Relaxed crystal structures

Cs2Zr(BO3)2 (R-3m), relaxed in optB86b-vdW:
{"group": "R-3m", "cell": {"a": 5.405, "c": 20.136}, "sites": [["Cs", "6c", 0, 0, 0.212], ["Zr", "3a", 0, 0, 0], ["B", "6c", 0, 0, 0.3916], ["O", "18h", 0.1485, 0.8515, 0.6071]]}

ZrGeTe4 (Cmc21), relaxed in optB86b-vdW:
{"group": "Cmc2_1", "cell": {"a": 3.994, "b": 16.052, "c": 11.045}, "sites": [["Zr", "4a", 0, 0.1514, 0], ["Ge", "4a", 0, 0.2718, 0.1894], ["Te", "4a", 0, 0.1177, 0.7268], ["Te", "4a", 0, 0.221, 0.4254], ["Te", "4a", 0, 0.3992, 0.6888], ["Te", "4a", 0, 0.4843, 0.4693]]}

Tl2Zr(BO3)2 (R-3m), relaxed in optB86b-vdW:
{"group": "R-3m", "cell": {"a": 5.339, "c": 18.974}, "sites": [["Tl", "6c", 0, 0, 0.2115], ["Zr", "3a", 0, 0, 0], ["B", "6c", 0, 0, 0.3969], ["O", "18h", 0.1496, 0.8504, 0.6022]]}

ZrSnTe4 (Cmc21), relaxed in optB86b-vdW:
{"group": "Cmc2_1", "cell": {"a": 4.056, "b": 16.291, "c": 11.45}, "sites": [["Zr", "4a", 0, 0.1481, 0], ["Sn", "4a", 0, 0.2755, 0.1888], ["Te", "4a", 0, 0.1068, 0.7378], ["Te", "4a", 0, 0.2248, 0.4326], ["Te", "4a", 0, 0.4005, 0.6831], ["Te", "4a", 0, 0.4851, 0.4726]]}

ZrOTe (P4/nmm), relaxed in optB86b-vdW:
{"group": "P4/nmm", "origin": 2, "cell": {"a": 3.647, "c": 8.92}, "sites": [["Zr", "2c", 0.25, 0.25, 0.1347], ["O", "2a", 0.75, 0.25, 0], ["Te", "2c", 0.25, 0.25, 0.6782]]}
